Relaxed point defects in OB2Si34C35 (Pmm2)

Each is one defect in a periodic cell, named by the atoms that it adds and removes. Nearby atoms may have rearranged, and its site needn't be the most stable one. Unless it was free, the lattice is the bulk crystal's, which may come from another functional.

One O vacancy (B2C35Si34, charge +2), loosely relaxed in r2SCAN:
71
Lattice="0 0 -8.676 0 -9.1537 0 -9.2342 0 0" pbc="T T T"
C -6.152 -6.091 -8.67
C -3.086 -6.092 -8.671
C -6.153 -3.058 -8.669
C -3.086 -3.058 -8.67
C -6.246 -9.151 -8.563
C -2.991 -9.151 -8.564
C -0.001 -6.113 -8.642
C -0.002 -3.036 -8.641
Si -4.618 -9.151 -7.554
Si -7.659 -6.14 -7.581
Si -4.618 -6.096 -7.58
Si -1.578 -6.14 -7.583
Si -4.619 -3.053 -7.579
Si -7.66 -3.009 -7.581
Si -1.578 -3.01 -7.583
B -7.317 -9.152 -7.328
B -1.918 -9.151 -7.331
C -7.676 -7.752 -6.58
C -1.56 -7.753 -6.583
C -7.676 -1.396 -6.581
C -1.559 -1.394 -6.586
C -4.618 -7.622 -6.49
C -7.693 -4.575 -6.51
C -4.62 -4.574 -6.49
C -1.545 -4.575 -6.511
C -4.618 -1.526 -6.49
Si -0.002 -7.695 -5.49
Si -0.002 -1.454 -5.492
Si -6.153 -7.641 -5.42
Si -3.085 -7.642 -5.421
Si -6.156 -4.574 -5.419
Si -3.08 -4.574 -5.421
Si -0.002 -4.574 -5.449
Si -6.151 -1.507 -5.42
Si -3.085 -1.507 -5.422
C -0.002 -6.131 -4.382
C -0.001 -3.018 -4.384
C -6.152 -9.151 -4.313
C -3.086 -9.152 -4.315
C -0.002 -9.152 -4.328
C -6.157 -6.114 -4.333
C -3.081 -6.114 -4.336
C -6.157 -3.035 -4.333
C -3.08 -3.035 -4.336
Si -7.701 -9.152 -3.272
Si -1.538 -9.151 -3.274
Si -7.698 -6.087 -3.294
Si -1.54 -6.086 -3.296
Si -7.699 -3.061 -3.294
Si -1.539 -3.061 -3.296
Si -4.618 -9.151 -3.219
Si -4.618 -6.119 -3.232
Si -4.618 -3.029 -3.232
C -7.706 -4.574 -2.177
C -4.619 -4.573 -2.174
C -1.531 -4.574 -2.179
C -7.687 -7.647 -2.147
C -4.62 -7.644 -2.114
C -1.55 -7.645 -2.149
C -7.686 -1.502 -2.147
C -4.619 -1.504 -2.115
C -1.551 -1.503 -2.15
Si -0.003 -7.348 -1.279
Si -0.003 -1.801 -1.279
Si -6.151 -4.574 -1.086
Si -3.086 -4.574 -1.087
Si -0.002 -4.575 -1.098
Si -6.156 -7.638 -1.015
Si -3.08 -7.638 -1.018
Si -6.156 -1.511 -1.015
Si -3.081 -1.511 -1.017

One C vacancy (B2C34OSi34, charge +2), loosely relaxed in r2SCAN:
71
Lattice="0 0 -8.676 0 -9.1537 0 -9.2342 0 0" pbc="T T T"
C -6.152 -6.126 -8.67
C -0.002 -6.149 -8.675
C -6.153 -3.027 -8.672
C -0.003 -3.006 -8.675
C -2.978 0 -8.587
Si -7.703 -6.131 -7.616
Si -4.607 -6.093 -7.599
Si -1.555 -6.139 -7.603
Si -4.607 -3.06 -7.599
Si -7.703 -3.023 -7.617
Si -1.556 -3.015 -7.603
Si -4.559 0.001 -7.601
B -1.889 0 -7.345
B -7.768 -0.001 -7.003
C -7.712 -7.725 -6.555
C -1.575 -7.748 -6.586
C -7.713 -1.426 -6.556
C -1.576 -1.406 -6.585
C -4.651 -7.633 -6.532
C -7.692 -4.576 -6.528
C -4.615 -4.576 -6.51
C -1.533 -4.576 -6.522
C -4.649 -1.519 -6.532
Si -0.069 -7.674 -5.442
Si -6.149 -7.647 -5.421
Si -3.086 -7.647 -5.439
Si -6.154 -4.577 -5.438
Si -3.069 -4.577 -5.437
Si 0 -4.577 -5.443
Si -6.149 -1.507 -5.421
Si -3.087 -1.509 -5.437
Si -0.071 -1.48 -5.441
C -6.161 -6.115 -4.35
C -3.07 -6.114 -4.357
C -0.001 -6.127 -4.369
C -6.161 -3.039 -4.353
C -3.071 -3.039 -4.353
C -0.001 -3.028 -4.369
C -6.145 0 -4.331
C -3.082 -0.001 -4.339
C -0.007 0 -4.326
Si -7.695 -6.108 -3.27
Si -4.606 -6.109 -3.269
Si -1.532 -6.114 -3.261
Si -7.695 -3.046 -3.272
Si -4.607 -3.046 -3.269
Si -1.532 -3.039 -3.26
Si -7.687 -0.001 -3.269
Si -4.597 -0.001 -3.256
Si -1.546 0 -3.25
C -7.673 -7.655 -2.154
C -4.573 -7.645 -2.155
C -1.515 -7.642 -2.153
C -7.705 -4.577 -2.181
C -4.618 -4.577 -2.186
C -1.534 -4.577 -2.183
C -7.673 -1.499 -2.154
C -4.576 -1.509 -2.154
C -1.516 -1.512 -2.153
Si -9.212 -7.66 -1.097
Si -6.108 -7.598 -1.131
Si -6.159 -4.578 -1.118
Si -3.074 -4.577 -1.098
Si -0.007 -4.578 -1.09
Si -6.11 -1.556 -1.132
Si -9.213 -1.493 -1.097
Si -3.033 -7.637 -1.046
Si -3.034 -1.517 -1.046
O -9.14 0 -0.246
C -3.08 -6.096 -0.006
C -3.08 -3.058 -0.006

One C vacancy (B2C34OSi34, charge -2), loosely relaxed in r2SCAN:
71
Lattice="0 0 -8.676 0 -9.1537 0 -9.2342 0 0" pbc="T T T"
C -3.124 0 -8.55
Si -7.674 -6.186 -7.601
Si -1.543 -6.158 -7.603
Si -4.624 -6.125 -7.595
Si -7.674 -2.979 -7.597
Si -4.619 -3.036 -7.595
Si -1.551 -2.994 -7.604
Si -4.923 -0.018 -7.412
B -1.997 -9.151 -7.34
B -7.059 -0.023 -7
C -1.579 -7.751 -6.587
C -1.58 -1.398 -6.584
C -7.657 -7.738 -6.524
C -4.61 -7.585 -6.453
C -7.68 -4.58 -6.544
C -4.628 -4.579 -6.526
C -1.539 -4.575 -6.541
C -7.657 -1.436 -6.506
C -4.611 -1.583 -6.44
Si -0.014 -7.687 -5.507
Si -9.231 -4.576 -5.469
Si -0.013 -1.47 -5.5
Si -6.149 -7.636 -5.405
Si -3.071 -7.641 -5.436
Si -6.156 -4.58 -5.431
Si -3.076 -4.571 -5.449
Si -6.148 -1.519 -5.396
Si -3.068 -1.519 -5.431
C -3.06 -6.096 -4.351
C -0.01 -6.121 -4.395
C -0.008 -3.032 -4.393
C -6.16 -6.095 -4.332
C -6.154 -3.062 -4.317
C -3.065 -3.054 -4.34
C -6.137 0 -4.295
C -3.075 -0.002 -4.344
C -0.014 0 -4.347
Si -4.595 -9.151 -3.251
Si -1.55 -9.151 -3.261
Si -7.716 -6.099 -3.278
Si -4.607 -6.102 -3.259
Si -1.527 -6.112 -3.262
Si -7.708 -3.047 -3.268
Si -1.533 -3.042 -3.26
Si -7.699 0 -3.278
Si -4.605 -3.049 -3.242
C -7.733 -7.622 -2.214
C -4.567 -7.624 -2.191
C -1.552 -7.638 -2.16
C -7.704 -4.574 -2.177
C -4.611 -4.581 -2.167
C -1.527 -4.576 -2.167
C -7.722 -1.523 -2.196
C -4.582 -1.512 -2.17
C -1.55 -1.511 -2.16
Si -6.15 -7.793 -1.212
Si -6.158 -1.321 -1.163
Si -0.002 -7.649 -1.136
Si -9.225 -4.574 -1.079
Si -6.157 -4.583 -1.098
Si -3.076 -4.575 -1.086
Si 0 -1.492 -1.13
Si -3.082 -7.663 -1.033
Si -3.081 -1.491 -1.029
O -9.206 -9.146 -0.364
C -9.227 -6.156 -0.001
C -6.149 -6.198 -0.032
C -3.081 -6.103 0
C -3.081 -3.052 -0.003
C -9.229 -2.991 -0.004
C -6.151 -2.965 -0.024

One C vacancy (B2C34OSi34, charge +1, atomic moments summing to 0.4 μB), loosely relaxed in r2SCAN:
71
Lattice="0 0 -8.676 0 -9.1537 0 -9.2342 0 0" pbc="T T T"
C -0.002 -6.154 -8.675
C -2.951 -9.151 -8.594
Si -7.693 -6.14 -7.625
Si -4.615 -6.104 -7.602
Si -1.556 -6.147 -7.602
Si -7.694 -3.014 -7.626
Si -4.617 -3.043 -7.605
Si -1.559 -3.008 -7.602
Si -4.501 -9.141 -7.539
B -1.913 -9.153 -7.327
B -7.732 0.001 -6.987
C -7.701 -7.723 -6.551
C -1.577 -7.739 -6.571
C -1.581 -1.414 -6.571
C -4.621 -7.61 -6.496
C -7.691 -4.577 -6.54
C -4.619 -4.573 -6.523
C -1.54 -4.578 -6.529
C -4.627 -1.53 -6.505
C -7.705 -1.429 -6.549
Si -0.004 -4.579 -5.457
Si -0.067 -7.671 -5.448
Si -6.137 -7.642 -5.417
Si -3.076 -7.636 -5.422
Si -6.153 -4.577 -5.444
Si -3.074 -4.577 -5.436
Si -6.138 -1.509 -5.419
Si -3.079 -1.515 -5.423
Si -0.07 -1.484 -5.447
C -0.003 -6.121 -4.377
C -6.161 -3.045 -4.353
C -0.006 -3.036 -4.381
C -6.161 -6.109 -4.35
C -3.069 -6.103 -4.339
C -3.072 -3.048 -4.34
C -6.145 0 -4.331
C -3.078 0.001 -4.335
C -0.012 -0.001 -4.335
Si -7.698 -6.109 -3.273
Si -4.611 -6.114 -3.255
Si -1.529 -6.109 -3.257
Si -7.703 -3.051 -3.278
Si -4.61 -3.043 -3.258
Si -1.531 -3.043 -3.259
Si -7.696 -0.002 -3.274
Si -4.595 -0.001 -3.253
Si -1.546 0.001 -3.25
C -4.58 -7.65 -2.153
C -7.691 -7.643 -2.179
C -1.521 -7.638 -2.158
C -7.707 -4.579 -2.183
C -4.621 -4.577 -2.179
C -1.529 -4.576 -2.174
C -7.7 -1.522 -2.19
C -4.583 -1.508 -2.156
C -1.524 -1.514 -2.157
Si -9.213 -7.662 -1.112
Si -6.134 -7.718 -1.122
Si -6.162 -4.579 -1.112
Si -3.077 -4.576 -1.095
Si -0.003 -4.577 -1.086
Si -9.216 -1.495 -1.114
Si -6.146 -1.453 -1.143
Si -3.04 -7.644 -1.048
Si -3.044 -1.507 -1.047
O -9.127 -0.002 -0.283
C -6.153 -6.163 -0.013
C -3.082 -6.1 -0.008
C -3.083 -3.053 -0.008
C -6.156 -2.992 -0.017
C -0.003 -3 0

One C vacancy (B2C34OSi34, charge -1, atomic moments summing to 0.3 μB), loosely relaxed in r2SCAN:
71
Lattice="0 0 -8.676 0 -9.1537 0 -9.2342 0 0" pbc="T T T"
C -9.227 -6.158 -8.674
C -9.228 -2.993 -8.674
C -3.132 -0.001 -8.545
Si -7.672 -6.178 -7.603
Si -1.55 -6.156 -7.607
Si -4.619 -6.12 -7.595
Si -7.672 -2.98 -7.601
Si -4.617 -3.037 -7.593
Si -1.554 -2.997 -7.607
Si -4.897 -0.007 -7.413
B -1.989 -9.152 -7.344
B -7.081 -0.011 -7.01
C -1.579 -7.753 -6.591
C -1.58 -1.399 -6.589
C -7.657 -7.734 -6.531
C -4.609 -7.58 -6.451
C -7.682 -4.578 -6.544
C -4.626 -4.578 -6.525
C -1.539 -4.577 -6.54
C -7.656 -1.428 -6.521
C -4.608 -1.578 -6.444
Si -0.016 -7.692 -5.504
Si 0.001 -4.577 -5.465
Si -0.015 -1.463 -5.501
Si -6.145 -7.624 -5.402
Si -3.07 -7.635 -5.431
Si -6.156 -4.578 -5.434
Si -3.074 -4.575 -5.446
Si -6.144 -1.531 -5.397
Si -3.069 -1.521 -5.427
C -0.01 -6.125 -4.393
C -0.007 -3.029 -4.393
C -6.16 -6.092 -4.327
C -3.061 -6.097 -4.346
C -6.157 -3.063 -4.32
C -3.063 -3.056 -4.341
C -6.138 0 -4.308
C -3.072 -0.001 -4.343
C -0.015 0 -4.347
Si -7.713 -6.103 -3.278
Si -4.606 -6.105 -3.258
Si -1.529 -6.111 -3.262
Si -7.709 -3.048 -3.273
Si -4.606 -3.048 -3.251
Si -1.531 -3.042 -3.262
Si -7.704 0 -3.287
Si -4.593 0.001 -3.259
Si -1.548 0.001 -3.259
C -7.724 -7.631 -2.204
C -4.577 -7.634 -2.184
C -1.552 -7.638 -2.157
C -7.708 -4.576 -2.177
C -4.608 -4.578 -2.173
C -1.524 -4.576 -2.168
C -7.72 -1.519 -2.197
C -4.584 -1.513 -2.174
C -1.55 -1.514 -2.156
Si -6.151 -7.757 -1.186
Si -6.155 -1.381 -1.166
Si -0.003 -7.659 -1.127
Si -9.227 -4.576 -1.076
Si -6.155 -4.578 -1.107
Si -3.074 -4.576 -1.088
Si -0.002 -1.491 -1.123
Si -3.084 -7.66 -1.029
Si -3.083 -1.494 -1.028
O -9.219 -9.151 -0.351
C -6.148 -6.182 -0.027
C -3.082 -6.1 -0.003
C -3.084 -3.054 -0.003
C -6.148 -2.972 -0.023

One Si vacancy (B2C35OSi33, charge -4), loosely relaxed in r2SCAN:
71
Lattice="0 0 -8.676 0 -9.1537 0 -9.2342 0 0" pbc="T T T"
C -0.001 -6.162 -8.665
C -6.155 -6.101 -8.674
C -6.155 -3.053 -8.673
C -0.001 -2.991 -8.666
C -2.791 -9.152 -8.645
C -6.44 -0.001 -8.647
Si -7.67 -6.17 -7.588
Si -1.566 -6.17 -7.588
Si -7.67 -2.983 -7.588
Si -1.565 -2.983 -7.589
Si -4.618 -6.161 -7.55
Si -4.616 -2.992 -7.549
B -7.262 -9.151 -7.373
B -1.972 -9.151 -7.37
C -7.657 -7.743 -6.553
C -1.58 -7.743 -6.552
C -7.654 -1.412 -6.551
C -1.581 -1.413 -6.55
C -7.692 -4.577 -6.525
C -4.614 -4.576 -6.535
C -1.541 -4.576 -6.525
C -4.62 -7.525 -6.419
C -4.619 -1.63 -6.418
Si -0.001 -7.695 -5.505
Si -6.101 -7.643 -5.455
Si -3.136 -7.643 -5.454
Si 0 -4.579 -5.454
Si -6.1 -1.509 -5.455
Si -3.135 -1.511 -5.455
Si 0 -1.46 -5.505
Si -6.135 -4.576 -5.426
Si -3.098 -4.575 -5.428
C 0.001 -6.12 -4.391
C -9.233 -3.038 -4.392
C -6.17 -6.098 -4.318
C -3.066 -6.095 -4.319
C -6.168 -3.056 -4.316
C -3.068 -3.058 -4.316
C -6.142 0.001 -4.318
C -3.095 0 -4.321
C 0 -0.001 -4.338
Si -7.701 -6.104 -3.274
Si -1.535 -6.103 -3.278
Si -7.7 -3.051 -3.274
Si -1.535 -3.05 -3.277
Si -7.679 -0.001 -3.271
Si -1.557 0 -3.274
Si -4.618 -6.124 -3.233
Si -4.617 -3.028 -3.232
Si -4.618 0 -3.225
C -7.696 -7.613 -2.195
C -1.542 -7.613 -2.2
C -7.716 -4.577 -2.161
C -4.618 -4.576 -2.157
C -1.519 -4.577 -2.163
C -7.695 -1.542 -2.195
C -1.541 -1.539 -2.2
C -4.619 -7.649 -2.109
C -4.617 -1.503 -2.108
Si -0.002 -7.66 -1.152
Si -0.002 -1.493 -1.152
Si -6.158 -4.577 -1.07
Si -3.077 -4.576 -1.07
Si -0.001 -4.577 -1.065
Si -6.184 -7.686 -0.999
Si -3.051 -7.685 -1
Si -6.183 -1.467 -0.997
Si -3.05 -1.467 -1
O -0.001 0 -0.439
C -3.08 -6.102 0.001
C -3.08 -3.051 -0.001

One Si vacancy (B2C35OSi33, charge -3, atomic moments summing to 0.5 μB), loosely relaxed in r2SCAN:
71
Lattice="0 0 -8.676 0 -9.1537 0 -9.2342 0 0" pbc="T T T"
C -0.001 -6.162 -8.668
C -0.001 -2.991 -8.669
C -6.423 -0.003 -8.635
C -2.807 -0.001 -8.635
Si -7.674 -6.166 -7.591
Si -1.561 -6.167 -7.591
Si -4.617 -6.147 -7.581
Si -7.674 -2.988 -7.591
Si -4.618 -3.01 -7.587
Si -1.561 -2.988 -7.591
B -1.967 -9.151 -7.373
B -7.268 0.001 -7.375
C -7.659 -7.743 -6.557
C -1.576 -7.742 -6.556
C -7.659 -1.412 -6.557
C -1.577 -1.412 -6.556
C -7.693 -4.577 -6.526
C -4.618 -4.574 -6.519
C -1.542 -4.578 -6.525
C -4.617 -7.504 -6.402
C -4.619 -1.657 -6.397
Si 0 -7.693 -5.504
Si -0.001 -4.58 -5.454
Si -0.001 -1.46 -5.503
Si -6.132 -7.642 -5.441
Si -3.103 -7.642 -5.441
Si -6.147 -4.578 -5.423
Si -3.089 -4.577 -5.424
Si -6.14 -1.507 -5.437
Si -3.096 -1.508 -5.437
C 0 -6.121 -4.39
C 0 -3.035 -4.394
C -6.144 -9.152 -4.319
C -3.092 -9.152 -4.32
C -6.166 -6.099 -4.319
C -3.069 -6.097 -4.32
C -6.165 -3.055 -4.321
C -3.071 -3.056 -4.321
C 0 0 -4.34
Si -7.704 -6.105 -3.272
Si -1.531 -6.105 -3.273
Si -7.704 -3.048 -3.275
Si -1.531 -3.048 -3.277
Si -7.686 0.001 -3.268
Si -1.549 0.001 -3.269
Si -4.617 -9.152 -3.222
Si -4.617 -6.124 -3.23
Si -4.617 -3.029 -3.23
C -7.693 -7.616 -2.192
C -1.544 -7.616 -2.195
C -7.714 -4.576 -2.166
C -4.618 -4.576 -2.16
C -1.52 -4.575 -2.167
C -7.694 -1.539 -2.195
C -1.541 -1.537 -2.198
C -4.618 -7.649 -2.109
C -4.618 -1.502 -2.11
Si -0.001 -1.492 -1.15
Si -0.002 -7.661 -1.149
Si -6.161 -4.577 -1.078
Si -3.074 -4.577 -1.078
Si 0 -4.577 -1.066
Si -6.184 -7.687 -1.002
Si -3.051 -7.685 -1.003
Si -6.184 -1.467 -1.004
Si -3.05 -1.468 -1.005
O 0.001 0 -0.433
C -6.155 -6.1 -0.001
C -3.08 -6.1 -0.002
C -6.157 -3.052 -0.003
C -3.078 -3.052 -0.003

One B vacancy (BC35OSi34, charge -3), relaxed in r2SCAN:
71
Lattice="0 0 -8.676 0 -9.1537 0 -9.2342 0 0" pbc="T T T"
C -0.001 -6.15 -8.675
C -3.087 -6.103 -8.664
C -3.087 -3.052 -8.665
C -0.003 -3.004 -8.675
C -2.966 -0.002 -8.556
Si -7.691 -6.172 -7.553
Si -1.545 -6.158 -7.597
Si -4.64 -6.115 -7.59
Si -7.69 -2.983 -7.554
Si -4.64 -3.039 -7.591
Si -1.545 -2.995 -7.597
Si -4.675 0 -7.609
B -1.889 -0.001 -7.353
C -1.574 -7.746 -6.565
C -1.573 -1.407 -6.565
C -4.639 -7.628 -6.498
C -7.695 -4.576 -6.542
C -4.62 -4.576 -6.509
C -1.531 -4.576 -6.529
C -4.638 -1.527 -6.496
C -7.719 -7.554 -6.44
C -7.714 -1.601 -6.443
Si -9.212 -7.67 -5.487
Si -6.228 -7.638 -5.461
Si -9.211 -1.481 -5.49
Si -6.226 -1.516 -5.461
Si -3.096 -7.639 -5.439
Si -9.222 -4.576 -5.434
Si -6.174 -4.576 -5.427
Si -3.071 -4.576 -5.444
Si -3.095 -1.516 -5.438
C -3.068 -6.099 -4.354
C -3.068 -3.056 -4.352
C -0.008 -9.153 -4.328
C -6.141 -6.1 -4.324
C -0.034 -6.11 -4.34
C -6.142 -3.052 -4.322
C -0.031 -3.043 -4.34
C -6.153 0.001 -4.333
C -3.086 -0.001 -4.334
Si -7.702 -6.11 -3.272
Si -4.608 -6.104 -3.258
Si -1.541 -6.1 -3.255
Si -1.539 -3.053 -3.255
Si -7.701 -3.042 -3.271
Si -4.61 -3.049 -3.256
Si -7.689 0 -3.273
Si -1.538 0 -3.264
Si -4.623 0 -3.248
C -7.684 -7.631 -2.175
C -4.583 -7.616 -2.175
C -1.537 -7.629 -2.163
C -7.708 -4.576 -2.17
C -4.607 -4.577 -2.163
C -7.683 -1.523 -2.174
C -4.584 -1.536 -2.172
C -1.537 -1.524 -2.162
C -1.552 -4.577 -2.149
Si -9.211 -7.662 -1.112
Si -6.137 -7.669 -1.059
Si -6.162 -4.577 -1.079
Si -3.086 -4.578 -1.071
Si -0.003 -4.577 -1.071
Si -9.211 -1.49 -1.111
Si -6.137 -1.483 -1.059
Si -3.061 -7.652 -1.042
Si -3.06 -1.502 -1.041
O -0.023 -9.153 -0.366
C -6.02 -9.153 -0.095
C -6.161 -6.106 -0.008
C -6.16 -3.048 -0.009

One B vacancy (BC35OSi34, charge -2, atomic moments summing to 0.5 μB), relaxed in r2SCAN:
71
Lattice="0 0 -8.676 0 -9.1537 0 -9.2342 0 0" pbc="T T T"
C -3.087 -6.103 -8.669
C -3.087 -3.052 -8.67
C -2.967 -0.002 -8.56
Si -7.689 -6.159 -7.586
Si -1.549 -6.155 -7.601
Si -4.635 -6.113 -7.593
Si -7.69 -2.995 -7.586
Si -4.635 -3.04 -7.593
Si -1.549 -2.998 -7.601
Si -4.667 0 -7.613
B -1.889 -0.001 -7.36
C -1.572 -7.748 -6.571
C -1.574 -1.406 -6.57
C -4.633 -7.628 -6.501
C -7.698 -4.576 -6.526
C -4.621 -4.577 -6.512
C -1.533 -4.576 -6.531
C -4.634 -1.525 -6.5
C -7.714 -7.534 -6.416
C -7.714 -1.619 -6.416
Si -0.011 -7.673 -5.467
Si -0.013 -1.48 -5.468
Si -6.19 -7.64 -5.441
Si -3.093 -7.64 -5.439
Si -6.164 -4.577 -5.424
Si -3.072 -4.577 -5.445
Si 0 -4.576 -5.434
Si -6.189 -1.514 -5.44
Si -3.094 -1.515 -5.438
C -3.067 -6.1 -4.356
C -3.068 -3.055 -4.356
C -6.146 -6.101 -4.325
C -0.027 -6.109 -4.345
C -6.145 -3.054 -4.324
C -0.027 -3.044 -4.345
C -6.149 0 -4.329
C -3.087 0 -4.337
C -0.01 0 -4.324
Si -7.702 -6.11 -3.267
Si -4.605 -6.106 -3.256
Si -1.543 -6.102 -3.255
Si -1.544 -3.051 -3.256
Si -7.702 -3.043 -3.268
Si -4.606 -3.048 -3.256
Si -7.688 0.001 -3.266
Si -1.547 0 -3.26
Si -4.616 0 -3.242
C -7.683 -7.63 -2.174
C -4.587 -7.617 -2.171
C -1.539 -7.63 -2.165
C -7.707 -4.576 -2.172
C -4.609 -4.577 -2.167
C -1.549 -4.577 -2.155
C -7.683 -1.523 -2.174
C -4.587 -1.536 -2.171
C -1.539 -1.523 -2.165
Si -9.216 -7.665 -1.119
Si -6.138 -7.672 -1.059
Si -6.159 -4.576 -1.085
Si -3.085 -4.577 -1.075
Si -0.004 -4.576 -1.078
Si -9.217 -1.488 -1.119
Si -6.138 -1.48 -1.059
Si -3.062 -7.652 -1.043
Si -3.062 -1.502 -1.043
O -0.021 0.001 -0.361
C -6.039 -9.152 -0.076
C -0.002 -6.152 -0.002
C -6.159 -6.106 -0.01
C -6.159 -3.047 -0.01
C -0.003 -3 -0.002

One interstitial O atom (B2C35O2Si34, charge -2), loosely relaxed in r2SCAN:
73
Lattice="0 0 -8.676 0 -9.1537 0 -9.2342 0 0" pbc="T T T"
C -3.051 -6.088 -8.674
C -9.203 -6.03 -8.664
C -9.223 -3.083 -8.663
C -6.142 -3.027 -8.675
O -0.846 -0.605 -8.666
C -3.09 -9.15 -8.578
C -6.11 -9.119 -8.58
O -8.367 -8.495 -8.623
Si -4.6 -9.134 -7.569
B -7.461 -8.952 -7.585
Si -7.653 -6.091 -7.573
Si -4.591 -6.091 -7.588
Si -1.507 -6.149 -7.599
Si -7.685 -2.964 -7.598
Si -4.604 -3.024 -7.588
Si -1.54 -3.026 -7.577
B -1.737 -0.157 -7.58
C -1.49 -7.762 -6.62
C -7.7 -1.347 -6.624
C -7.584 -7.635 -6.502
C -4.574 -7.604 -6.482
C -4.599 -4.558 -6.503
C -1.524 -4.59 -6.504
C -7.668 -4.524 -6.504
C -4.621 -1.511 -6.483
C -1.601 -1.475 -6.514
Si -9.182 -7.668 -5.511
Si -3.002 -7.657 -5.464
Si -6.192 -1.458 -5.464
Si -0.005 -1.446 -5.514
Si -6.112 -7.591 -5.407
Si -9.213 -4.559 -5.435
Si -3.057 -4.587 -5.421
Si -6.138 -4.529 -5.418
Si -3.079 -1.523 -5.415
C -9.198 -6.108 -4.373
C -9.229 -3.007 -4.379
C -9.213 -9.135 -4.342
C -6.135 -9.124 -4.317
C -3.058 -9.147 -4.322
C -6.096 -6.051 -4.334
C -3.017 -6.128 -4.335
C -3.099 -3.063 -4.343
C -6.177 -2.986 -4.334
Si -7.648 -6.061 -3.294
Si -1.547 -3.059 -3.304
Si -1.505 -0.011 -3.25
Si -7.688 -9.107 -3.248
Si -4.596 -9.134 -3.239
Si -4.565 -6.099 -3.246
Si -1.476 -6.132 -3.243
Si -7.718 -2.983 -3.243
Si -4.626 -3.015 -3.247
C -7.618 -7.555 -2.219
C -4.596 -4.557 -2.172
C -1.51 -4.579 -2.184
C -7.684 -4.536 -2.184
C -1.58 -1.568 -2.234
C -1.435 -7.67 -2.089
C -4.558 -7.617 -2.142
C -4.632 -1.498 -2.144
C -7.759 -1.447 -2.087
Si -6.115 -7.626 -1.053
Si -9.215 -4.557 -1.083
Si -3.053 -4.565 -1.089
Si -6.141 -4.549 -1.089
Si -3.074 -1.488 -1.054
Si -3.02 -7.661 -1.019
Si -9.058 -7.535 -1.036
Si -0.145 -1.585 -1.045
Si -6.172 -1.455 -1.021
C -6.128 -6.071 -0.001
C -3.066 -3.043 0

One interstitial O atom (B2C35O2Si34, charge -1, atomic moments summing to 0.8 μB), loosely relaxed in r2SCAN:
73
Lattice="0 0 -8.676 0 -9.1537 0 -9.2342 0 0" pbc="T T T"
C -9.191 -6.068 -8.652
C -6.144 -3.024 -8.674
C -3.071 -3.043 -8.674
C -0.001 -3.042 -8.651
C -6.095 -9.108 -8.6
C -3.111 -0.007 -8.606
Si -7.642 -6.086 -7.569
Si -4.587 -6.088 -7.586
Si -1.513 -6.15 -7.598
Si -7.679 -2.963 -7.595
Si -4.606 -3.027 -7.585
Si -1.549 -3.028 -7.571
Si -4.6 -9.134 -7.541
B -7.459 -8.998 -7.533
B -1.732 -0.11 -7.511
C -1.509 -7.768 -6.617
C -7.681 -1.346 -6.616
C -7.603 -7.655 -6.53
C -4.578 -7.603 -6.479
C -4.598 -4.559 -6.499
C -1.523 -4.591 -6.506
C -7.669 -4.523 -6.505
C -4.616 -1.512 -6.479
C -1.584 -1.457 -6.53
Si -9.188 -7.67 -5.503
Si -9.231 -1.447 -5.503
Si -6.123 -7.596 -5.413
Si -3.015 -7.65 -5.45
Si -9.213 -4.558 -5.435
Si -3.055 -4.584 -5.42
Si -6.139 -4.532 -5.417
Si -6.18 -1.466 -5.449
Si -3.069 -1.518 -5.415
C -9.199 -6.111 -4.377
C -9.226 -3.005 -4.378
C -9.213 -9.135 -4.339
C -6.136 -9.123 -4.319
C -3.058 -9.146 -4.322
C -6.109 -6.06 -4.337
C -3.017 -6.122 -4.334
C -3.087 -3.056 -4.343
C -6.176 -2.993 -4.332
Si -7.655 -6.063 -3.286
Si -4.569 -6.094 -3.254
Si -1.539 -3.055 -3.294
Si -4.624 -3.019 -3.254
Si -1.508 -0.006 -3.25
Si -7.683 -9.11 -3.249
Si -4.596 -9.135 -3.244
Si -1.475 -6.125 -3.244
Si -7.718 -2.989 -3.242
C -7.614 -7.564 -2.202
C -4.553 -7.615 -2.154
C -4.596 -4.557 -2.175
C -1.507 -4.577 -2.177
C -7.685 -4.537 -2.175
C -1.582 -1.557 -2.212
C -4.64 -1.501 -2.154
C -1.434 -7.663 -2.098
C -7.76 -1.451 -2.094
Si -6.092 -7.611 -1.064
Si -9.214 -4.556 -1.077
Si -3.055 -4.566 -1.09
Si -6.137 -4.547 -1.089
Si -3.099 -1.505 -1.068
Si -9.063 -7.572 -1.035
Si -3.021 -7.649 -1.035
Si -6.171 -1.465 -1.033
Si -0.136 -1.541 -1.04
O -8.324 -8.718 -0.023
C -6.122 -6.07 0.001
C -3.049 -6.09 0.001
O -0.907 -0.397 -0.048
